Relaxed structures from a DFT study of interstitial Ti inside the layer in free-standing monolayer 2H-MoTe2

They can include metastable forms and reference structures, such as a clean host or a free molecule. Learned potentials proposed many of the starting structures, and made any amorphous part.

A slab (Mo36Te72Ti), relaxed in HSE06:
109
Lattice="21.0747 0 0 -10.5374 18.2512 0 0 0 20" pbc="T T F"
Te -1.755 5.251 8.089
Te -8.623 17.147 8.087
Te 5.114 17.148 8.086
Te 3.547 2.014 8.216
Te 7.042 2.029 8.205
Te 10.524 2.03 8.205
Te 14.019 2.014 8.216
Te 1.761 5.106 8.217
Te 5.272 5.071 8.221
Te 8.783 5.074 8.209
Te 12.294 5.071 8.223
Te 15.804 5.107 8.217
Te 3.522 8.124 8.205
Te 7.03 8.11 8.208
Te 10.536 8.11 8.209
Te 14.043 8.125 8.206
Te -3.525 8.159 8.217
Te 0.016 8.159 8.216
Te 5.263 11.139 8.203
Te 12.303 11.139 8.204
Te -5.259 11.158 8.201
Te -1.755 11.167 8.206
Te 1.75 11.158 8.201
Te 8.783 11.152 8.22
Te -6.989 14.159 8.215
Te -3.498 14.188 8.205
Te -0.011 14.188 8.204
Te 3.48 14.16 8.214
Te 6.997 14.174 8.213
Te 10.569 14.174 8.213
Te -5.218 17.226 8.214
Te -1.755 17.229 8.201
Te 1.709 17.227 8.214
Te 0.057 2.06 8.255
Te 17.51 2.061 8.257
Te 8.784 17.174 8.256
Mo 7.058 0.004 9.999
Mo 10.508 0.004 9.999
Ti 19.321 1.015 10.001
Mo 5.294 3.027 9.999
Mo 8.783 3.047 9.999
Mo 12.272 3.026 9.999
Mo 1.839 3.089 10.001
Mo 15.726 3.09 10.001
Mo -1.753 3.458 10.002
Mo -3.494 6.134 10.002
Mo -0.015 6.135 10.001
Mo 3.512 6.111 9.999
Mo 7.032 6.087 9.998
Mo 10.533 6.088 9.999
Mo 14.054 6.112 10
Mo 5.275 9.124 9.998
Mo 8.783 9.119 9.998
Mo 12.29 9.123 9.999
Mo -5.286 9.152 10
Mo -1.754 9.158 10.001
Mo 1.776 9.151 9.999
Mo -7.01 12.138 9.999
Mo 3.502 12.139 9.997
Mo -3.507 12.17 10
Mo -0.002 12.17 9.999
Mo 7.001 12.156 9.997
Mo 10.565 12.156 9.998
Mo 8.783 15.113 9.998
Mo -8.728 15.199 9.999
Mo -5.238 15.194 9.999
Mo -1.754 15.205 9.999
Mo 1.73 15.194 9.998
Mo 5.218 15.199 9.997
Mo -10.174 18.045 10
Mo 6.666 18.044 9.999
Mo -6.987 18.21 9.999
Mo 3.479 18.211 9.999
Te 0.057 2.059 11.747
Te 17.509 2.06 11.746
Te 8.783 17.172 11.743
Te 3.548 2.013 11.783
Te 7.042 2.029 11.793
Te 10.523 2.029 11.793
Te 14.018 2.013 11.783
Te 1.762 5.106 11.784
Te 5.273 5.071 11.777
Te 8.783 5.074 11.788
Te 12.293 5.071 11.777
Te 15.803 5.106 11.785
Te 3.524 8.125 11.792
Te 7.03 8.111 11.787
Te 10.535 8.11 11.788
Te 14.042 8.126 11.794
Te -3.525 8.16 11.785
Te 0.017 8.16 11.785
Te 5.264 11.14 11.791
Te 12.302 11.14 11.793
Te -5.259 11.159 11.798
Te -1.754 11.169 11.794
Te 1.751 11.159 11.796
Te 8.783 11.152 11.774
Te -6.989 14.159 11.782
Te -3.498 14.189 11.793
Te -0.01 14.189 11.793
Te 3.48 14.159 11.781
Te 6.997 14.173 11.781
Te 10.568 14.173 11.783
Te -5.218 17.226 11.784
Te -1.754 17.229 11.796
Te 1.709 17.226 11.782
Te -1.754 5.251 11.914
Te -8.622 17.146 11.911
Te 5.113 17.146 11.91

A slab (Mo36Te72Ti, net moment 2 μB), relaxed in HSE06:
109
Lattice="21.0747 0 0 -10.5374 18.2512 0 0 0 20" pbc="T T F"
Te 1.756 5.247 8.106
Te -6.873 14.109 8.137
Te 6.874 14.104 8.112
Te -5.064 17.138 8.119
Te 8.597 17.167 8.14
Te 7.026 2.021 8.215
Te 10.541 2.04 8.209
Te 14.038 2.03 8.215
Te 17.553 2.015 8.231
Te -0.039 2.15 8.244
Te 5.257 5.074 8.216
Te 8.778 5.075 8.221
Te 12.289 5.079 8.21
Te 15.802 5.08 8.22
Te -1.759 5.157 8.181
Te -3.52 8.123 8.201
Te 3.519 8.14 8.213
Te 7.03 8.113 8.205
Te 10.536 8.126 8.219
Te 14.04 8.114 8.209
Te -0.013 8.163 8.21
Te -5.241 11.116 8.212
Te -1.74 11.146 8.198
Te 5.241 11.128 8.21
Te 1.747 11.152 8.198
Te 8.771 11.168 8.218
Te 12.298 11.173 8.216
Te -3.434 14.143 8.205
Te 0.013 14.176 8.2
Te 3.46 14.17 8.207
Te -8.56 17.133 8.17
Te -1.691 17.228 8.215
Te 1.748 17.231 8.199
Te 5.185 17.193 8.198
Te 3.449 1.993 8.301
Te 10.508 14.28 8.32
Mo 10.57 0.011 10
Mo 1.511 0.855 9.999
Mo 8.779 3.034 10
Mo 15.79 3.047 10
Mo 5.284 3.054 10
Mo 12.285 3.054 10
Mo -1.829 3.198 10
Mo 1.685 3.432 10
Mo -3.508 6.118 10
Mo 0.017 6.147 10
Mo 3.496 6.114 10
Mo 7.011 6.094 10
Mo 10.538 6.091 10
Mo 14.04 6.093 10
Mo -1.773 9.144 10
Mo 1.752 9.149 10
Mo 5.276 9.117 10
Mo 8.767 9.132 10
Mo 12.3 9.142 10
Mo 15.809 9.103 10
Mo -6.975 12.146 10
Mo -3.476 12.133 10
Mo 3.483 12.148 10
Mo 0.006 12.157 10
Mo 6.973 12.152 10
Mo 10.532 12.161 10
Mo -8.484 15.072 10
Mo 8.419 15.09 10
Mo -5.161 15.162 10
Mo -1.711 15.187 10
Mo 1.731 15.206 10
Mo 5.209 15.155 10
Ti 10.459 16.671 9.999
Mo -6.68 18.014 9.999
Mo -3.454 18.228 10
Mo 3.476 18.238 10
Mo 6.884 18.208 10
Te 3.449 1.992 11.698
Te 10.508 14.28 11.68
Te 7.026 2.021 11.785
Te 10.541 2.04 11.791
Te 14.038 2.03 11.785
Te 17.553 2.015 11.769
Te -0.039 2.15 11.755
Te 5.257 5.074 11.784
Te 8.778 5.074 11.779
Te 12.289 5.079 11.791
Te 15.802 5.079 11.78
Te -1.758 5.157 11.819
Te -3.52 8.123 11.8
Te 3.519 8.14 11.787
Te 7.03 8.113 11.796
Te 10.536 8.126 11.781
Te 14.04 8.114 11.791
Te -0.013 8.163 11.79
Te -5.241 11.116 11.788
Te -1.74 11.146 11.802
Te 5.241 11.128 11.791
Te 1.747 11.152 11.802
Te 8.771 11.168 11.783
Te 12.298 11.173 11.784
Te -3.434 14.143 11.795
Te 0.013 14.176 11.8
Te 3.459 14.17 11.793
Te -8.56 17.133 11.829
Te -1.692 17.228 11.785
Te 1.748 17.231 11.801
Te 5.185 17.193 11.803
Te 1.756 5.246 11.894
Te -6.873 14.109 11.863
Te 6.874 14.104 11.889
Te -5.064 17.139 11.88
Te 8.597 17.168 11.859

A slab (Mo36Te72Ti, charge -1, net moment 1 μB), relaxed in r2SCAN+rVV10:
109
Lattice="21.2375 0 0 -10.6187 18.3922 0 0 0 20" pbc="T T F"
Te -1.768 5.269 8.13
Te 1.789 5.322 8.112
Te -5.161 17.276 8.098
Te 5.158 17.277 8.105
Te 8.722 17.253 8.121
Te 7.074 2.025 8.209
Te 10.624 2.037 8.199
Te 14.173 2.018 8.213
Te 0.016 2.28 8.165
Te 5.302 5.105 8.209
Te 8.852 5.097 8.217
Te 12.405 5.093 8.215
Te 15.954 5.092 8.209
Te -3.557 8.21 8.206
Te 3.563 8.228 8.207
Te 7.09 8.169 8.207
Te 10.626 8.162 8.201
Te 14.159 8.162 8.207
Te -0.006 8.254 8.2
Te -5.303 11.228 8.188
Te -1.768 11.247 8.194
Te 1.76 11.25 8.196
Te 5.3 11.235 8.187
Te 8.845 11.228 8.214
Te 12.393 11.234 8.221
Te -7.03 14.277 8.216
Te -3.5 14.256 8.197
Te -0.005 14.286 8.19
Te 3.491 14.26 8.196
Te 7.025 14.271 8.228
Te 10.602 14.286 8.181
Te -8.79 17.28 8.231
Te -1.746 17.349 8.212
Te 1.737 17.345 8.206
Te 3.477 1.988 8.297
Te 17.767 1.954 8.318
Mo 10.616 0 10
Ti 19.856 0.695 10
Mo 1.495 0.883 10
Mo 8.852 3.04 10
Mo 12.39 3.041 10
Mo 5.322 3.064 10
Mo 15.933 3.051 10
Mo -1.743 3.378 10
Mo 1.743 3.473 10
Mo 7.069 6.125 10
Mo 10.628 6.124 10
Mo 14.183 6.119 10
Mo -3.526 6.177 10
Mo 0.012 6.23 10
Mo 3.547 6.187 10
Mo -5.32 9.211 10
Mo -1.78 9.233 10
Mo 1.772 9.233 10
Mo 5.329 9.219 10
Mo 8.861 9.176 10
Mo 12.388 9.176 10
Mo -7.037 12.235 10
Mo -3.533 12.23 10
Mo 3.526 12.233 10
Mo 7.041 12.22 10
Mo -0.006 12.263 10
Mo 10.611 12.265 10
Mo 8.835 15.233 10
Mo 12.385 15.195 10
Mo -5.215 15.317 10
Mo -1.753 15.29 10
Mo 1.738 15.292 10
Mo 5.207 15.309 10
Mo -6.794 18.109 10
Mo 6.811 18.113 10
Mo 3.506 18.342 10
Mo -3.53 18.357 10
Te 3.477 1.988 11.703
Te 17.767 1.954 11.682
Te 7.074 2.025 11.791
Te 10.624 2.037 11.801
Te 14.173 2.018 11.787
Te 0.016 2.28 11.834
Te 5.302 5.105 11.791
Te 8.852 5.097 11.783
Te 12.405 5.093 11.785
Te 15.954 5.091 11.791
Te -3.557 8.209 11.794
Te 3.563 8.228 11.793
Te 7.09 8.169 11.793
Te 10.626 8.162 11.8
Te 14.159 8.162 11.793
Te -0.006 8.253 11.8
Te -5.304 11.228 11.812
Te -1.768 11.247 11.807
Te 1.76 11.25 11.805
Te 5.3 11.235 11.813
Te 8.845 11.228 11.787
Te 12.393 11.234 11.779
Te -7.03 14.277 11.784
Te -3.5 14.256 11.803
Te -0.005 14.286 11.811
Te 3.491 14.26 11.805
Te 7.026 14.271 11.773
Te 10.602 14.286 11.819
Te -8.791 17.28 11.769
Te -1.746 17.349 11.788
Te 1.737 17.345 11.794
Te -1.768 5.269 11.87
Te 1.789 5.322 11.888
Te -5.161 17.276 11.902
Te 5.159 17.277 11.895
Te 8.722 17.254 11.879

A slab (Mo36Te72Ti, charge -1, net moment 3 μB), relaxed in r2SCAN+rVV10:
109
Lattice="21.2375 0 0 -10.6187 18.3922 0 0 0 20" pbc="T T F"
Te -1.767 5.259 8.129
Te 1.79 5.31 8.114
Te -6.967 14.243 8.14
Te 8.691 17.246 8.121
Te -5.149 17.272 8.103
Te 5.145 17.275 8.108
Te 7.077 2.024 8.21
Te 10.624 2.043 8.202
Te 14.169 2.02 8.212
Te 0.017 2.262 8.163
Te 5.304 5.106 8.213
Te 8.853 5.103 8.215
Te 12.403 5.1 8.213
Te 15.952 5.094 8.212
Te -3.551 8.202 8.203
Te -0.004 8.246 8.205
Te 3.56 8.222 8.205
Te 7.093 8.173 8.203
Te 10.627 8.178 8.212
Te 14.158 8.164 8.201
Te -5.295 11.216 8.202
Te -1.763 11.241 8.188
Te 1.756 11.245 8.191
Te 5.296 11.227 8.201
Te 8.848 11.25 8.21
Te 12.398 11.249 8.214
Te 6.963 14.245 8.161
Te -3.489 14.257 8.204
Te -0.006 14.282 8.191
Te 3.477 14.26 8.198
Te -8.765 17.266 8.231
Te 1.73 17.348 8.202
Te -1.738 17.351 8.205
Te 3.484 1.987 8.295
Te 17.761 1.956 8.316
Te 10.609 14.36 8.274
Mo 10.615 0.001 10
Ti 19.842 0.683 9.999
Mo 1.5 0.863 10
Mo 8.851 3.047 10
Mo 12.391 3.049 10
Mo 5.325 3.062 10
Mo 15.929 3.052 9.999
Mo -1.737 3.366 9.999
Mo 1.743 3.454 10
Mo 7.076 6.133 10
Mo 10.628 6.128 10
Mo 14.177 6.128 10
Mo -3.52 6.173 10
Mo 0.012 6.217 10
Mo 3.54 6.187 10
Mo -1.781 9.232 10
Mo 1.776 9.233 10
Mo 5.329 9.202 10.001
Mo 8.848 9.198 10.001
Mo 12.405 9.195 10
Mo 15.92 9.191 10
Mo -3.516 12.226 10
Mo 3.51 12.233 10
Mo 7.044 12.246 10.001
Mo 10.62 12.248 10
Mo -7.035 12.256 10
Mo -0.006 12.253 10
Mo -8.638 15.18 10
Mo 8.638 15.223 10
Mo -5.231 15.295 10
Mo -1.744 15.3 10
Mo 1.73 15.298 10
Mo 5.207 15.291 10
Mo -6.776 18.124 10
Mo 6.788 18.127 10
Mo 3.492 18.343 10
Mo -3.512 18.35 10
Te 3.484 1.986 11.705
Te 17.761 1.956 11.683
Te 10.609 14.361 11.726
Te 7.077 2.024 11.79
Te 10.624 2.043 11.799
Te 14.17 2.02 11.787
Te 0.016 2.261 11.836
Te 5.304 5.106 11.788
Te 8.853 5.103 11.785
Te 12.403 5.1 11.787
Te 15.952 5.094 11.787
Te -3.551 8.201 11.797
Te -0.004 8.245 11.796
Te 3.56 8.222 11.796
Te 7.093 8.173 11.798
Te 10.627 8.178 11.789
Te 14.158 8.164 11.799
Te -5.295 11.216 11.799
Te -1.763 11.241 11.813
Te 1.756 11.245 11.81
Te 5.296 11.228 11.8
Te 8.848 11.25 11.792
Te 12.399 11.249 11.787
Te 6.963 14.246 11.839
Te -3.489 14.257 11.797
Te -0.006 14.282 11.809
Te 3.477 14.261 11.803
Te -8.765 17.266 11.769
Te 1.731 17.348 11.798
Te -1.738 17.352 11.795
Te -1.767 5.258 11.87
Te 1.79 5.31 11.887
Te -6.967 14.244 11.86
Te 8.692 17.247 11.877
Te -5.149 17.272 11.897
Te 5.145 17.275 11.892

A slab (Mo36Te72Ti, charge -1, net moment 1 μB), relaxed in r2SCAN+rVV10:
109
Lattice="21.2375 0 0 -10.6187 18.3922 0 0 0 20" pbc="T T F"
Te -1.76 5.274 8.08
Te -8.692 17.274 8.085
Te 5.122 17.308 8.065
Te 3.571 2.028 8.208
Te 14.118 2.039 8.206
Te 7.092 2.05 8.204
Te 10.602 2.052 8.203
Te 17.653 2.081 8.232
Te 1.777 5.139 8.213
Te 5.314 5.118 8.216
Te 8.849 5.125 8.206
Te 12.388 5.12 8.218
Te 15.931 5.134 8.215
Te -3.542 8.209 8.212
Te 0.021 8.215 8.208
Te 3.555 8.194 8.199
Te 7.089 8.196 8.214
Te 10.623 8.184 8.204
Te 14.166 8.18 8.196
Te -5.284 11.232 8.194
Te -1.763 11.244 8.198
Te 1.768 11.247 8.207
Te 12.42 11.216 8.205
Te 5.313 11.254 8.196
Te 8.864 11.27 8.22
Te -7.016 14.261 8.209
Te -3.519 14.289 8.199
Te -0.023 14.292 8.195
Te 3.479 14.275 8.186
Te 10.728 14.258 8.152
Te -5.261 17.357 8.211
Te -1.777 17.362 8.197
Te 1.705 17.356 8.219
Te 0.052 2.048 8.255
Te 7.052 14.356 8.277
Te 8.825 17.285 8.264
Mo 7.105 0.005 10.001
Mo 10.571 0.009 10.001
Ti 19.442 1 9.999
Mo 1.848 3.101 10
Mo 5.328 3.058 10.001
Mo 8.848 3.081 10.001
Mo 12.364 3.064 10.001
Mo 15.857 3.097 10
Mo -1.76 3.468 10
Mo 7.086 6.145 10.001
Mo 10.614 6.147 10.001
Mo -3.506 6.169 10.001
Mo -0.018 6.176 10.001
Mo 3.544 6.163 10.001
Mo 14.167 6.16 10.001
Mo -5.315 9.212 10.001
Mo -1.76 9.221 10.001
Mo 1.792 9.214 10.001
Mo 5.309 9.217 10.001
Mo 8.868 9.214 10.001
Mo 12.404 9.181 10.001
Mo -7.038 12.224 10.001
Mo -3.525 12.252 10.002
Mo -0.011 12.263 10.001
Mo 3.535 12.256 10.001
Mo 7.059 12.255 10
Mo 10.682 12.265 10.001
Mo 9.026 15.174 10
Mo -8.765 15.303 10
Mo -5.264 15.306 10.001
Mo -1.772 15.319 10.001
Mo 1.724 15.288 10.001
Mo 5.139 15.385 10
Mo -10.268 18.16 10
Mo 6.636 18.246 10
Mo -7.045 18.351 10.001
Mo 3.483 18.376 10
Te 0.051 2.047 11.744
Te 7.053 14.357 11.723
Te 8.825 17.286 11.734
Te 3.57 2.028 11.793
Te 14.118 2.039 11.795
Te 7.092 2.051 11.799
Te 10.602 2.052 11.8
Te 17.654 2.08 11.768
Te 1.777 5.138 11.788
Te 5.314 5.118 11.786
Te 8.849 5.125 11.797
Te 12.388 5.12 11.785
Te 15.931 5.133 11.786
Te -3.542 8.209 11.791
Te 0.021 8.215 11.794
Te 3.555 8.194 11.803
Te 7.089 8.196 11.788
Te 10.622 8.185 11.799
Te 14.165 8.18 11.806
Te -5.284 11.232 11.809
Te -1.763 11.244 11.805
Te 1.769 11.247 11.795
Te 12.42 11.216 11.797
Te 5.313 11.254 11.805
Te 8.864 11.271 11.781
Te -7.017 14.262 11.793
Te -3.519 14.289 11.804
Te -0.023 14.292 11.808
Te 3.48 14.275 11.815
Te 10.727 14.259 11.848
Te -5.262 17.358 11.792
Te -1.777 17.362 11.806
Te 1.705 17.356 11.783
Te -1.76 5.273 11.921
Te -8.693 17.274 11.915
Te 5.123 17.308 11.935

A slab (Mo36Te72Ti, charge -1, net moment 5 μB), relaxed in r2SCAN+rVV10:
109
Lattice="21.2375 0 0 -10.6187 18.3922 0 0 0 20" pbc="T T F"
Te -1.772 5.269 8.119
Te 1.78 5.31 8.105
Te -6.966 14.246 8.144
Te 8.682 17.244 8.081
Te -5.137 17.258 8.102
Te 5.152 17.29 8.114
Te 7.07 2.021 8.21
Te 10.619 2.043 8.202
Te 14.164 2.023 8.208
Te -0.014 2.261 8.167
Te 5.293 5.104 8.211
Te 8.843 5.101 8.216
Te 12.394 5.102 8.215
Te 15.943 5.093 8.214
Te -3.555 8.201 8.207
Te -0.001 8.248 8.205
Te 3.562 8.221 8.204
Te 7.089 8.172 8.202
Te 10.62 8.179 8.213
Te 14.151 8.167 8.2
Te -5.295 11.217 8.203
Te -1.758 11.239 8.187
Te 1.764 11.247 8.192
Te 5.3 11.231 8.201
Te 8.847 11.251 8.206
Te 12.395 11.252 8.213
Te -3.478 14.25 8.2
Te 0.001 14.281 8.191
Te 3.486 14.268 8.2
Te 6.97 14.25 8.16
Te -8.748 17.278 8.215
Te -1.732 17.35 8.204
Te 1.735 17.35 8.203
Te 3.476 1.958 8.314
Te 17.773 1.974 8.316
Te 10.607 14.369 8.28
Mo 10.621 0 10
Ti 19.954 0.529 10
Mo 1.499 0.876 10
Mo 8.847 3.045 10
Mo 12.39 3.048 10
Mo 15.921 3.049 10
Mo 5.322 3.066 10
Mo -1.762 3.398 10
Mo 1.747 3.479 10
Mo 7.066 6.134 10
Mo 10.618 6.128 10
Mo 14.17 6.131 10
Mo -3.521 6.162 10
Mo 0.002 6.218 10
Mo 3.533 6.189 10
Mo -1.779 9.232 10
Mo 1.781 9.234 10
Mo 5.329 9.206 10
Mo 8.842 9.201 10.001
Mo 12.399 9.197 10
Mo 15.912 9.189 10
Mo -3.509 12.223 10
Mo 3.518 12.24 10
Mo 10.613 12.248 10
Mo -7.038 12.254 10
Mo -0.001 12.253 10
Mo 7.049 12.253 10
Mo -8.64 15.189 10
Mo -5.214 15.279 10
Mo -1.736 15.297 10
Mo 1.737 15.301 10
Mo 5.22 15.304 10
Mo 8.631 15.253 10
Mo -6.752 18.109 10
Mo 6.81 18.148 10
Mo -3.501 18.345 10
Mo 3.498 18.352 10
Te 3.476 1.957 11.686
Te 17.772 1.975 11.685
Te 10.607 14.369 11.72
Te 7.07 2.021 11.791
Te 10.619 2.043 11.799
Te 14.164 2.023 11.792
Te -0.014 2.261 11.833
Te 5.293 5.104 11.79
Te 8.843 5.101 11.785
Te 12.394 5.102 11.786
Te 15.943 5.093 11.787
Te -3.555 8.201 11.794
Te -0.001 8.248 11.795
Te 3.562 8.221 11.797
Te 7.089 8.172 11.799
Te 10.62 8.179 11.788
Te 14.151 8.166 11.801
Te -5.295 11.217 11.797
Te -1.758 11.239 11.813
Te 1.764 11.247 11.809
Te 5.3 11.231 11.8
Te 8.847 11.251 11.795
Te 12.395 11.252 11.788
Te -3.479 14.251 11.801
Te 0.001 14.281 11.809
Te 3.486 14.268 11.801
Te 6.97 14.25 11.84
Te -8.748 17.278 11.784
Te -1.732 17.35 11.797
Te 1.735 17.35 11.798
Te -1.772 5.269 11.881
Te 1.78 5.31 11.896
Te -6.966 14.246 11.856
Te 8.682 17.244 11.919
Te -5.137 17.258 11.897
Te 5.152 17.29 11.886

A slab (Mo36Te72Ti, charge -1, net moment 1 μB), relaxed in HSE06:
109
Lattice="21.0747 0 0 -10.5374 18.2512 0 0 0 20" pbc="T T F"
Te -1.755 5.24 8.141
Te 1.778 5.298 8.121
Te -5.115 17.147 8.107
Te 5.107 17.149 8.116
Te 8.636 17.122 8.131
Te 7.024 2.018 8.216
Te 10.541 2.033 8.206
Te 14.058 2.013 8.22
Te 0.024 2.281 8.181
Te 5.264 5.078 8.218
Te 8.785 5.07 8.222
Te 12.307 5.067 8.221
Te 15.829 5.065 8.216
Te 7.036 8.116 8.211
Te 10.544 8.114 8.212
Te 14.05 8.107 8.211
Te -3.527 8.154 8.211
Te -0.006 8.202 8.206
Te 3.535 8.177 8.212
Te -5.254 11.14 8.197
Te -1.752 11.168 8.198
Te 1.743 11.172 8.2
Te 5.254 11.153 8.198
Te 8.774 11.156 8.22
Te 12.305 11.158 8.225
Te -6.941 14.152 8.184
Te -3.468 14.154 8.208
Te -0.008 14.185 8.196
Te 3.454 14.159 8.205
Te 6.934 14.152 8.197
Te 10.519 14.199 8.231
Te -8.712 17.145 8.249
Te -1.731 17.226 8.217
Te 1.717 17.223 8.21
Te 17.618 1.949 8.324
Te 3.457 1.984 8.302
Mo 10.533 0.01 10
Ti 19.688 0.693 10
Mo 1.499 0.885 10
Mo 8.784 3.029 10
Mo 12.292 3.031 10
Mo 15.802 3.042 10
Mo 5.289 3.051 10
Mo -1.735 3.357 10
Mo 1.74 3.461 10
Mo -3.503 6.142 10
Mo 7.017 6.09 10
Mo 10.546 6.087 10
Mo 14.071 6.083 10
Mo 0.015 6.199 10
Mo 3.522 6.156 10
Mo -5.277 9.14 10
Mo 8.785 9.119 10
Mo 12.301 9.118 10
Mo -1.766 9.172 10
Mo 1.758 9.174 10
Mo 5.288 9.151 10
Mo -3.499 12.14 10
Mo 3.49 12.145 10
Mo 6.979 12.145 10
Mo -6.971 12.151 10
Mo -0.007 12.176 10
Mo 10.534 12.158 10
Mo -8.676 15.063 10
Mo 8.658 15.107 10
Mo -5.182 15.195 10
Mo -1.735 15.186 10
Mo 1.716 15.187 10
Mo 5.166 15.187 10
Mo -6.727 17.985 10
Mo 6.743 17.989 10
Mo -3.495 18.225 10
Mo 3.465 18.212 10
Te 17.618 1.949 11.676
Te 3.457 1.984 11.698
Te 7.024 2.018 11.783
Te 10.542 2.033 11.793
Te 14.058 2.013 11.779
Te 0.024 2.281 11.819
Te 5.264 5.078 11.782
Te 8.785 5.07 11.777
Te 12.307 5.067 11.779
Te 15.829 5.065 11.783
Te 7.036 8.116 11.788
Te 10.544 8.114 11.787
Te 14.05 8.107 11.788
Te -3.527 8.154 11.789
Te -0.006 8.202 11.793
Te 3.535 8.177 11.787
Te -5.254 11.14 11.802
Te -1.752 11.168 11.801
Te 1.743 11.172 11.8
Te 5.254 11.153 11.802
Te 8.774 11.156 11.779
Te 12.305 11.158 11.774
Te -6.941 14.152 11.816
Te -3.468 14.154 11.792
Te -0.007 14.185 11.804
Te 3.454 14.159 11.794
Te 6.934 14.152 11.803
Te 10.519 14.199 11.768
Te -8.712 17.145 11.75
Te -1.73 17.226 11.783
Te 1.717 17.223 11.789
Te -1.755 5.24 11.859
Te 1.778 5.299 11.879
Te -5.115 17.147 11.893
Te 5.107 17.149 11.884
Te 8.636 17.121 11.869

A slab (Mo36Te72Ti, charge -1, net moment 3 μB), relaxed in HSE06:
109
Lattice="21.0747 0 0 -10.5374 18.2512 0 0 0 20" pbc="T T F"
Te -1.755 5.229 8.14
Te 1.776 5.284 8.123
Te -6.903 14.136 8.143
Te -5.103 17.14 8.111
Te 5.095 17.145 8.118
Te 8.614 17.119 8.129
Te 7.026 2.016 8.217
Te 10.54 2.034 8.208
Te 14.053 2.012 8.22
Te 0.021 2.262 8.179
Te 5.265 5.076 8.22
Te 8.785 5.072 8.222
Te 12.304 5.069 8.221
Te 15.825 5.065 8.219
Te -3.526 8.146 8.21
Te 7.037 8.118 8.209
Te 10.544 8.123 8.219
Te 14.048 8.108 8.208
Te -0.005 8.192 8.209
Te 3.533 8.168 8.212
Te -5.252 11.133 8.207
Te 5.252 11.147 8.207
Te -1.75 11.16 8.196
Te 1.741 11.164 8.199
Te 8.776 11.17 8.217
Te 12.305 11.169 8.222
Te -3.456 14.149 8.208
Te 6.899 14.14 8.162
Te -0.007 14.177 8.197
Te 3.442 14.155 8.204
Te -8.689 17.134 8.247
Te -1.724 17.224 8.213
Te 1.712 17.221 8.209
Te 17.612 1.948 8.324
Te 3.461 1.978 8.302
Te 10.524 14.254 8.285
Mo 10.532 0.009 10.001
Ti 19.679 0.682 9.999
Mo 1.501 0.865 10
Mo 5.291 3.047 10
Mo 8.783 3.031 10
Mo 12.291 3.033 10
Mo 15.795 3.04 10
Mo -1.733 3.347 10
Mo 1.736 3.442 10
Mo -3.501 6.135 10
Mo 3.518 6.149 10
Mo 7.021 6.094 10
Mo 10.544 6.089 10
Mo 14.066 6.088 10
Mo 0.013 6.187 10
Mo 5.287 9.139 10.001
Mo 8.778 9.134 10.001
Mo 12.309 9.13 10.001
Mo 15.797 9.126 10
Mo -1.767 9.166 10
Mo 1.759 9.168 10.001
Mo -3.489 12.137 10
Mo 3.481 12.144 10.001
Mo -6.975 12.164 10
Mo -0.007 12.165 10.001
Mo 6.983 12.158 10.001
Mo 10.536 12.154 10
Mo -8.559 15.052 10
Mo 8.555 15.101 10
Mo -5.178 15.178 10
Mo -1.729 15.186 10
Mo 1.711 15.185 10.001
Mo 5.156 15.174 10
Mo -6.714 17.986 10
Mo 6.728 17.99 10
Mo -3.483 18.22 10
Mo 3.456 18.211 10
Te 17.612 1.948 11.676
Te 3.461 1.978 11.698
Te 10.524 14.254 11.715
Te 7.026 2.016 11.784
Te 10.54 2.034 11.793
Te 14.053 2.012 11.781
Te 0.021 2.261 11.82
Te 5.265 5.076 11.78
Te 8.785 5.072 11.779
Te 12.305 5.069 11.78
Te 15.825 5.064 11.781
Te -3.526 8.146 11.791
Te 7.037 8.118 11.792
Te 10.544 8.123 11.782
Te 14.048 8.108 11.792
Te -0.006 8.192 11.791
Te 3.533 8.168 11.789
Te -5.253 11.133 11.794
Te 5.252 11.147 11.794
Te -1.75 11.16 11.805
Te 1.741 11.163 11.802
Te 8.776 11.17 11.784
Te 12.305 11.169 11.779
Te -3.456 14.149 11.793
Te 6.899 14.141 11.839
Te -0.008 14.177 11.804
Te 3.443 14.155 11.797
Te -8.689 17.134 11.753
Te -1.725 17.224 11.787
Te 1.712 17.221 11.792
Te -1.755 5.229 11.86
Te 1.776 5.284 11.878
Te -6.903 14.136 11.858
Te -5.103 17.14 11.889
Te 5.095 17.145 11.882
Te 8.615 17.12 11.87
